Relaxed structures: C2/c LiTa3O8(110) on Fm-3m LiI(110)

2 cells of LiTa3O8(110) on 3 of LiI(110), with [1-10] along [1-1-2]; the film is strained by +2.9% and −1.5% in the plane and −0.3% along its normal. The learned potential PET-MAD placed the film on the substrate, for up to three pairs of terminations. DFT then relaxed up to 6 Å on each side of the interface, with the rest of the substrate held and the rest of the film rigid, and the same atoms of each slab alone.

The interface (27 I, 39 Li, 96 O and 36 Ta atoms), relaxed in r2SCAN+rVV10:
198
Lattice="4.2215 5.9701 0 -8.443 5.9701 0 0 0 56" pbc="T T F"
I -4.214 2.985 7.416
I 0.007 2.985 7.416
I -4.214 8.955 7.416
Li 0.002 0.009 7.844
Li -4.22 5.979 7.844
Li 0.002 5.98 7.844
Li -2.101 2.995 9.34
Li -6.322 8.965 9.34
Li -2.101 8.965 9.34
I -6.33 5.973 9.625
I -2.108 5.973 9.625
I 2.113 5.973 9.625
I -0.002 2.979 11.669
I -4.223 8.949 11.669
I -0.002 8.949 11.669
Li 0.001 0.003 11.756
Li -4.221 5.973 11.756
Li 0.001 5.973 11.756
Li -2.111 2.985 13.755
Li 2.111 2.985 13.755
I -6.332 5.97 13.755
I -2.111 5.97 13.755
I 2.111 5.97 13.755
Li -2.111 8.955 13.755
Li 0 0 15.865
I -4.221 2.985 15.865
I 0 2.985 15.865
Li -4.221 5.97 15.865
Li 0 5.97 15.865
I -4.221 8.955 15.865
Li -2.111 2.985 17.976
Li 2.111 2.985 17.976
I -6.332 5.97 17.976
I -2.111 5.97 17.976
I 2.111 5.97 17.976
Li -2.111 8.955 17.976
I -0.021 2.987 19.882
I -4.216 3.004 20.138
Li 0.009 5.992 20.094
I -4.291 8.918 20.15
Li -8.386 5.965 20.242
Li -4.323 5.957 20.285
Li -1.922 2.887 21.937
Li 1.902 3.223 21.902
Li -2.141 8.937 21.998
I 2.025 6.03 22.118
I -6.345 5.758 22.316
I -2.24 6.103 22.435
I 0.026 2.935 23.811
Li 0.022 5.779 24.167
Li -6.609 7.219 24.864
Li -2.784 5.258 25.433
O -5.022 7.982 25.52
I -0.042 8.517 25.653
O -0.877 5.372 25.752
I -4.384 11.218 25.846
O 0.47 3.144 26.999
O -3.696 6.067 26.959
Ta -4.58 7.757 27.208
Ta -0.365 4.802 27.366
Li -2.362 1.923 27.746
O -6.326 6.882 27.695
O -2.832 8.615 27.673
O -2.127 3.924 27.766
Li -6.605 4.89 27.766
O 1.354 5.687 27.752
O -5.627 9.257 28.334
O -1.423 6.292 28.446
O -0.652 1.126 28.529
O -4.905 4.125 28.535
Ta 0.944 2.12 28.589
Ta 2.984 5.194 28.634
Ta -3.306 5.115 28.673
Ta -1.27 8.204 28.668
O 0.058 3.833 29.428
O -4.166 6.822 29.403
O 0.608 7.833 29.38
O -3.609 10.79 29.389
O -6.786 7.598 30.333
O -2.592 4.598 30.379
O 2.225 5.545 30.369
O -2.019 8.529 30.373
Ta -0.808 4.21 31.109
Ta -5.04 7.204 31.094
Ta 1.279 7.318 31.114
Ta -2.943 10.312 31.133
O -1.319 2.274 31.211
O -5.536 5.261 31.208
O -0.536 6.162 31.297
O -4.755 9.149 31.301
O 0.885 3.753 32.003
O -3.336 6.738 32.003
O 0.158 8.481 32.097
O -4.063 11.466 32.097
Li 0.434 1.558 32.352
Li -3.788 4.543 32.352
Ta 2.569 4.621 32.363
Ta -1.653 7.606 32.363
O 1.744 6.265 32.816
O -2.478 9.25 32.816
O -1.688 4.276 32.937
O -5.91 7.261 32.937
O -1.222 6.98 34.071
O -5.444 9.965 34.071
O -0.435 2.004 34.192
O -4.657 4.989 34.192
Ta -1.258 3.648 34.645
Ta -5.48 6.633 34.645
Li 0.882 6.711 34.662
Li -3.34 9.696 34.662
O -3.072 2.774 34.908
O -7.293 5.759 34.908
O 0.424 4.517 35.003
O -3.797 7.502 35.003
O -2.369 5.094 35.703
O -6.59 8.079 35.703
O 2.603 5.982 35.787
O -1.618 8.967 35.787
Ta 0.003 0.95 35.873
Ta -4.219 3.935 35.873
Ta 2.125 4.044 35.892
Ta -2.096 7.029 35.892
O -0.899 2.705 36.617
O -5.121 5.69 36.617
O -0.312 6.675 36.666
O -4.534 9.66 36.666
O -3.51 3.43 37.587
O 1.299 4.411 37.637
O -7.731 6.415 37.587
O -2.923 7.396 37.637
Ta -1.726 3.076 38.361
Ta -5.948 6.061 38.361
Ta 0.398 6.167 38.381
Ta -3.823 9.152 38.381
O 2.015 7.106 38.467
O -2.206 10.091 38.467
O -1.454 5.009 38.551
O -5.675 7.994 38.551
O -0.025 2.6 39.249
O -4.247 5.585 39.249
O -0.752 7.329 39.343
O -4.973 10.314 39.343
Li -0.476 0.406 39.598
Li -4.698 3.391 39.598
Ta 1.658 3.468 39.609
Ta -2.563 6.453 39.609
O 0.834 5.112 40.062
O -3.388 8.097 40.062
O -2.599 3.123 40.183
O -6.82 6.108 40.183
O -2.133 5.827 41.317
O -6.354 8.812 41.317
O 2.876 6.822 41.438
O -1.345 9.807 41.438
Ta -2.169 2.496 41.891
Ta -6.39 5.481 41.891
Li -0.029 5.558 41.908
Li -4.25 8.543 41.908
O -0.486 3.364 42.25
O -4.708 6.349 42.25
O 0.239 7.592 42.154
O -3.982 10.577 42.154
O -3.291 3.918 42.991
O 1.693 4.851 43.048
O -7.513 6.903 42.991
O -2.528 7.836 43.048
Ta 3.33 5.741 43.096
Ta -0.892 8.726 43.096
Ta 1.198 2.904 43.228
Ta -3.023 5.889 43.228
O -1.811 1.559 43.829
O -6.032 4.544 43.829
O -1.313 5.522 44.039
O -5.534 8.507 44.039
O 0.269 3.336 44.843
O -3.952 6.321 44.843
O -0.294 8.259 44.892
O -4.516 11.244 44.892
Ta -2.598 1.926 45.467
Ta -6.82 4.911 45.467
Ta -0.632 4.981 45.826
Ta -4.853 7.967 45.826
O -2.511 3.783 45.946
O 0.905 6.128 45.925
O -6.732 6.768 45.946
O -3.316 9.113 45.925
Li 2.573 5.134 46.416
Li -1.649 8.119 46.416
O -1.146 1.433 46.564
O -5.367 4.418 46.564
O -1.815 6.149 46.727
O -6.037 9.134 46.727
Ta 0.631 2.208 47.109
Ta -3.59 5.193 47.109
O -0.151 3.949 47.347
O -4.373 6.934 47.347
O 0.818 1.504 48.664
O -3.403 4.489 48.664

The strained slab of C2/c LiTa3O8(110) alone (12 Li, 96 O and 36 Ta atoms), relaxed in r2SCAN+rVV10:
144
Lattice="4.2215 5.9701 0 -8.443 5.9701 0 0 0 38.4" pbc="T T F"
O -0.511 5.557 7.658
O -4.752 8.557 7.666
O 0.491 3.152 8.986
O -3.732 6.14 8.983
Ta -0.309 4.884 9.221
Ta -4.533 7.871 9.222
O -2.085 3.937 9.621
O -6.306 6.921 9.624
O 1.463 5.683 9.759
O -2.76 8.669 9.758
Li -2.248 1.971 9.896
Li -6.47 4.955 9.894
O -0.585 0.996 10.419
O -4.806 3.981 10.418
O -1.387 6.314 10.381
O -5.609 9.297 10.387
Ta 0.959 2.128 10.525
Ta -3.262 5.115 10.521
Ta 2.922 5.19 10.847
Ta -1.3 8.176 10.845
O 0.614 7.807 11.444
O -3.607 10.793 11.444
O 0.059 3.77 11.495
O -4.162 6.755 11.494
O -2.575 4.581 12.3
O -6.797 7.565 12.303
O 2.141 5.542 12.49
O -2.08 8.527 12.489
Ta -0.872 4.189 13.119
Ta -5.093 7.174 13.12
Ta 1.212 7.325 13.231
Ta -3.009 10.31 13.231
O -1.368 2.249 13.282
O -5.589 5.233 13.283
O -0.596 6.166 13.349
O -4.818 9.15 13.349
O 0.819 3.742 14.083
O -3.402 6.727 14.083
O 0.092 8.471 14.177
O -4.129 11.456 14.177
Li 0.368 1.548 14.431
Li -3.854 4.533 14.431
Ta 2.503 4.61 14.442
Ta -1.719 7.595 14.442
O 1.678 6.254 14.895
O -2.544 9.239 14.895
O -1.754 4.265 15.016
O -5.976 7.25 15.016
O -1.288 6.969 16.15
O -5.51 9.954 16.15
O -0.501 1.993 16.271
O -4.723 4.978 16.271
Ta -1.325 3.638 16.725
Ta -5.546 6.623 16.725
Li 0.815 6.7 16.741
Li -3.406 9.685 16.741
O -3.138 2.764 16.987
O -7.36 5.749 16.987
O 0.358 4.506 17.083
O -3.863 7.491 17.083
O -2.435 5.084 17.783
O -6.656 8.069 17.783
O 2.537 5.972 17.866
O -1.685 8.957 17.866
Ta -0.063 0.939 17.953
Ta -4.285 3.925 17.953
Ta 2.059 4.033 17.972
Ta -2.162 7.018 17.972
O -0.966 2.694 18.697
O -5.187 5.679 18.697
O -0.379 6.665 18.746
O -4.6 9.65 18.746
O -3.576 3.419 19.667
O 1.233 4.4 19.717
O -7.797 6.404 19.667
O -2.989 7.385 19.717
Ta -1.793 3.066 20.44
Ta -6.014 6.051 20.44
Ta 0.332 6.156 20.461
O 1.949 7.096 20.547
Ta -3.889 9.141 20.461
O -2.272 10.081 20.547
O -1.52 4.998 20.631
O -5.742 7.983 20.631
O -0.091 2.59 21.329
O -4.313 5.575 21.329
O -0.818 7.318 21.423
O -5.04 10.303 21.423
Li -0.543 0.395 21.677
Li -4.764 3.38 21.677
Ta 1.592 3.458 21.689
Ta -2.629 6.443 21.689
O 0.767 5.102 22.141
O -3.454 8.087 22.141
O -2.665 3.112 22.262
O -6.886 6.098 22.262
O -2.199 5.817 23.396
O -6.42 8.802 23.396
O 2.81 6.811 23.517
O -1.412 9.796 23.517
Ta -2.235 2.485 23.971
Ta -6.457 5.47 23.971
Li -0.095 5.548 23.988
Li -4.316 8.533 23.988
O 0.173 7.581 24.233
O -4.048 10.566 24.233
O -0.552 3.353 24.329
O -4.774 6.339 24.329
O -3.358 3.908 25.071
O 1.627 4.841 25.127
O -7.579 6.893 25.071
O -2.594 7.826 25.127
Ta 3.263 5.731 25.176
Ta -0.958 8.716 25.176
Ta 1.132 2.893 25.308
Ta -3.089 5.878 25.308
O -1.877 1.548 25.909
O -6.098 4.534 25.909
O -1.379 5.512 26.119
O -5.601 8.497 26.119
O 0.203 3.326 26.922
O -4.018 6.311 26.922
O -0.36 8.249 26.971
O -4.582 11.234 26.971
Ta -2.665 1.915 27.546
Ta -6.886 4.9 27.546
Ta -0.698 4.971 27.906
Ta -4.919 7.956 27.906
O -2.577 3.772 28.026
O 0.839 6.117 28.005
O -6.798 6.757 28.026
O -3.382 9.102 28.005
Li 2.507 5.123 28.495
Li -1.715 8.108 28.495
O -1.212 1.423 28.644
O -5.433 4.408 28.644
O -1.881 6.138 28.807
O -6.103 9.123 28.807
Ta 0.565 2.197 29.188
Ta -3.656 5.182 29.188
O -0.217 3.938 29.427
O -4.439 6.923 29.427
O 0.752 1.494 30.744
O -3.47 4.479 30.744

The interface (27 I, 39 Li, 96 O and 36 Ta atoms), relaxed in r2SCAN+rVV10:
198
Lattice="4.2215 5.9701 0 -8.443 5.9701 0 0 0 56" pbc="T T F"
I -4.214 2.985 7.099
I 0.007 2.985 7.099
I -4.214 8.955 7.099
Li 0.002 0.009 7.526
Li -4.22 5.979 7.526
Li 0.002 5.98 7.526
Li -2.101 2.995 9.023
Li -6.322 8.965 9.023
Li -2.101 8.965 9.023
I -6.33 5.973 9.308
I -2.108 5.973 9.308
I 2.113 5.973 9.308
Li 0.001 0.003 11.439
I -0.002 2.979 11.352
Li -4.221 5.973 11.439
Li 0.001 5.973 11.439
I -4.223 8.949 11.352
I -0.002 8.949 11.352
Li -2.111 2.985 13.437
Li 2.111 2.985 13.437
I -6.332 5.97 13.437
I -2.111 5.97 13.437
I 2.111 5.97 13.437
Li -2.111 8.955 13.437
Li 0 0 15.548
I -4.221 2.985 15.548
I 0 2.985 15.548
Li -4.221 5.97 15.548
Li 0 5.97 15.548
I -4.221 8.955 15.548
Li -2.111 2.985 17.659
Li 2.111 2.985 17.659
I -6.332 5.97 17.659
I -2.111 5.97 17.659
I 2.111 5.97 17.659
Li -2.111 8.955 17.659
I -0.036 2.962 19.636
Li 4.208 5.957 19.684
Li -4.15 5.955 19.788
Li -0.087 5.954 19.817
I -4.117 8.967 19.823
I -0.042 8.927 19.855
Li 2.004 3.063 21.413
I 2.186 5.888 21.7
I -2.151 5.834 21.883
I -6.099 6.145 22.017
Li -2.369 2.824 22.05
Li -1.927 8.704 22.273
Li -0.005 0.118 23.422
I 0.122 2.985 23.736
Li -5.824 7.855 24.315
I 0.089 8.17 24.295
Li -1.19 5.528 24.528
I -3.784 9.573 24.542
Li -1.734 2.517 25.817
O -1.997 4.549 25.916
Li -6.069 5.134 25.924
O -6.299 7.106 25.888
O -0.469 1.629 27.108
O -4.684 4.652 27.161
Ta -2.803 4.536 27.515
Ta -7.049 7.391 27.501
O -2.924 2.537 27.671
O -7.198 5.432 27.789
O 1.516 3.335 27.911
O -2.721 6.417 27.95
O -1.081 3.95 28.599
O 1.991 5.95 28.573
O -5.331 6.931 28.632
O -2.18 8.925 28.678
Ta -1.611 1.74 28.752
Ta -5.797 4.711 28.83
Ta 0.676 4.635 29.02
Ta -3.591 7.68 29.065
O 0.286 1.417 29.617
O -3.901 4.436 29.642
O -0.363 6.209 29.73
O -4.606 9.255 29.722
O -2.347 2.223 30.473
O -6.555 5.197 30.539
O 1.218 3.997 30.684
O -3.016 6.993 30.695
Ta -7.512 6.702 31.337
Ta -3.284 3.706 31.35
Ta -1.021 6.709 31.413
Ta -5.246 9.712 31.434
O 3.497 5.598 31.485
O -0.712 8.568 31.467
O -1.532 4.593 31.593
O -5.757 7.59 31.584
O -0.052 2.156 32.289
O -4.273 5.141 32.289
O 0.427 6.032 32.383
O -3.794 9.017 32.383
Ta 0.205 4.033 32.648
Ta -4.016 7.018 32.648
Li 2.251 6.969 32.637
Li -1.97 9.954 32.637
O 2.03 3.803 33.101
O -2.191 6.788 33.101
O -2.923 2.889 33.222
O -7.144 5.874 33.222
O -0.528 4.23 34.356
O -4.75 7.215 34.356
O 2.961 6.298 34.477
O -1.261 9.284 34.477
Ta -3.657 3.085 34.931
Ta -7.879 6.07 34.931
Li -1.483 6.124 34.947
Li -5.705 9.109 34.947
O 0.345 7.054 35.193
O -3.877 10.039 35.193
O 0.822 1.976 35.289
O -3.4 4.961 35.289
O -1.924 2.521 35.988
O -6.145 5.506 35.988
O 1.478 4.519 36.072
O -2.744 7.504 36.072
Ta -0.191 3.422 36.178
Ta -4.413 6.407 36.178
Ta 1.821 6.36 36.159
Ta -2.4 9.345 36.159
O 3.777 6.094 36.903
O -0.445 9.079 36.903
O -1.119 4.986 36.952
O -5.34 7.971 36.952
O 0.431 2.765 37.922
O -3.791 5.75 37.922
O 1.109 6.86 37.873
O -3.113 9.845 37.873
Ta 0.181 8.424 38.646
Ta -4.041 11.409 38.646
Ta -1.835 5.487 38.666
Ta -6.057 8.472 38.666
O -2.309 3.355 38.836
O 2.733 4.339 38.753
O -6.531 6.34 38.836
O -1.488 7.324 38.753
O -0.835 0.914 39.535
O -5.056 3.899 39.535
O -0.356 4.79 39.629
O -4.577 7.775 39.629
Ta -0.578 2.79 39.894
Li 1.468 5.727 39.883
Ta -4.799 5.775 39.894
Li -2.753 8.712 39.883
O 1.247 2.561 40.347
O -2.974 5.546 40.347
O 0.516 7.617 40.468
O -3.706 10.602 40.468
O -1.312 2.987 41.602
O -5.533 5.973 41.602
O 2.178 5.056 41.723
O -2.044 8.041 41.723
Li -2.267 4.881 42.193
Ta -0.219 7.813 42.177
Li -6.488 7.866 42.193
Ta -4.44 10.798 42.177
O -0.438 5.812 42.439
O -4.66 8.797 42.439
O 0.039 0.734 42.535
O -4.183 3.719 42.535
O 1.513 7.246 43.245
O -2.708 10.231 43.245
O 0.704 3.257 43.339
O -3.517 6.242 43.339
Ta 1.003 5.107 43.394
Ta -3.219 8.092 43.394
Ta -0.954 2.146 43.493
Ta -5.176 5.131 43.493
O 2.989 4.862 44.121
O -1.232 7.847 44.121
O -1.874 3.656 44.338
O -6.095 6.641 44.338
O 0.359 5.594 45.094
O -3.862 8.579 45.094
O -0.291 1.446 45.19
O -4.513 4.431 45.19
Ta -0.659 7.181 45.765
Ta -4.88 10.166 45.765
Ta -2.635 4.141 46.048
Ta -6.857 7.126 46.048
O -2.01 5.893 46.211
O 1.084 7.877 46.221
O -6.231 8.878 46.211
O -3.138 10.862 46.221
O 2.71 5.442 46.915
O -1.511 8.427 46.915
O -1.311 3.372 47.15
O -5.533 6.357 47.15
Ta -1.448 1.374 47.352
Ta -5.669 4.359 47.352
O 0.445 1.237 47.699
O -3.777 4.222 47.699
Li -2.615 3.348 48.864
Li -6.836 6.333 48.864
O 2.038 7.505 48.955
O -2.183 10.49 48.955

The strained slab of C2/c LiTa3O8(110) alone (12 Li, 96 O and 36 Ta atoms), relaxed in r2SCAN+rVV10:
144
Lattice="4.2215 5.9701 0 -8.443 5.9701 0 0 0 38.4" pbc="T T F"
Li -1.642 2.478 7.732
O -2.054 4.311 7.665
Li -5.864 5.463 7.732
O -6.275 7.296 7.665
O -0.456 1.621 8.906
O -4.678 4.606 8.906
Ta -2.792 4.467 9.268
Ta -7.013 7.452 9.268
O -2.925 2.466 9.469
O -7.147 5.451 9.469
O 1.507 3.384 9.698
O -2.714 6.37 9.698
O -1.091 3.927 10.394
O 2.011 5.926 10.411
O -5.313 6.912 10.394
O -2.211 8.912 10.411
Ta -1.592 1.712 10.571
Ta -5.814 4.697 10.571
Ta 0.655 4.64 10.836
Ta -3.567 7.625 10.836
O 0.288 1.411 11.421
O -3.933 4.396 11.421
O -0.375 6.214 11.515
O -4.597 9.2 11.515
O -2.351 2.197 12.277
O -6.572 5.182 12.277
O 1.212 3.971 12.48
O -3.009 6.956 12.48
Ta -3.295 3.686 13.13
Ta -7.516 6.671 13.13
Ta -1.024 6.69 13.214
Ta -5.246 9.675 13.214
O 3.499 5.562 13.268
O -0.723 8.547 13.268
O -1.536 4.57 13.375
O -5.757 7.555 13.375
O -0.054 2.128 14.078
O -4.276 5.113 14.078
O 0.425 6.004 14.172
O -3.797 8.989 14.172
Ta 0.203 4.004 14.437
Li 2.249 6.941 14.426
Ta -4.018 6.989 14.437
Li -1.972 9.926 14.426
O 2.028 3.775 14.89
O -2.193 6.76 14.89
O -2.925 2.861 15.011
O -7.146 5.846 15.011
O -0.531 4.202 16.145
O -4.752 7.187 16.145
O 2.959 6.27 16.266
O -1.263 9.255 16.266
Ta -3.66 3.057 16.72
Ta -7.881 6.042 16.72
Li -1.486 6.096 16.736
Li -5.707 9.081 16.736
O 0.343 7.026 16.982
O -3.879 10.011 16.982
O 0.82 1.948 17.078
O -3.402 4.933 17.078
O -1.926 2.492 17.777
O -6.147 5.477 17.777
O 1.475 4.491 17.861
Ta 1.819 6.332 17.948
O -2.746 7.476 17.861
Ta -2.402 9.317 17.948
Ta -0.193 3.394 17.967
Ta -4.415 6.379 17.967
O -1.121 4.958 18.741
O 3.774 6.066 18.692
O -5.342 7.943 18.741
O -0.447 9.051 18.692
O 0.429 2.737 19.711
O -3.793 5.722 19.711
O 1.107 6.832 19.662
O -3.115 9.817 19.662
Ta 0.179 8.395 20.435
Ta -4.043 11.38 20.435
O 2.731 4.311 20.542
Ta -1.837 5.459 20.455
O -1.491 7.296 20.542
Ta -6.059 8.444 20.455
O -2.312 3.326 20.625
O -6.533 6.311 20.625
O -0.837 0.885 21.324
O -5.059 3.87 21.324
O -0.358 4.761 21.418
O -4.58 7.746 21.418
Ta -0.58 2.762 21.683
Ta -4.801 5.747 21.683
Li 1.466 5.699 21.672
Li -2.756 8.684 21.672
O 1.245 2.532 22.136
O -2.977 5.517 22.136
O 0.514 7.589 22.257
O -3.708 10.574 22.257
O -1.314 2.959 23.391
O -5.535 5.944 23.391
O 2.176 5.028 23.512
O -2.046 8.013 23.512
Li -2.269 4.853 23.982
Li -6.49 7.838 23.982
Ta -0.221 7.785 23.966
Ta -4.443 10.77 23.966
O -0.441 5.784 24.228
O -4.662 8.769 24.228
O 0.037 0.705 24.324
O -4.185 3.69 24.324
O 1.511 7.218 25.034
O -2.711 10.203 25.034
O 0.702 3.228 25.128
O -3.52 6.213 25.128
Ta 1 5.079 25.182
Ta -3.221 8.064 25.182
Ta -0.957 2.118 25.282
Ta -5.178 5.103 25.282
O 2.987 4.834 25.91
O -1.235 7.819 25.91
O -1.876 3.627 26.127
O -6.098 6.612 26.127
O 0.357 5.566 26.883
O -3.864 8.551 26.883
O -0.293 1.418 26.979
O -4.515 4.403 26.979
Ta -0.661 7.153 27.554
Ta -4.883 10.138 27.554
Ta -2.637 4.112 27.837
Ta -6.859 7.098 27.837
O -2.012 5.864 28
O 1.082 7.848 28.01
O -6.233 8.849 28
O -3.14 10.833 28.01
O 2.708 5.413 28.704
O -1.513 8.399 28.704
O -1.313 3.343 28.939
O -5.535 6.328 28.939
Ta -1.45 1.345 29.141
Ta -5.671 4.331 29.141
O 0.443 1.208 29.488
O -3.779 4.194 29.488
Li -2.617 3.32 30.652
Li -6.839 6.305 30.652
O 2.036 7.477 30.744
O -2.186 10.462 30.744
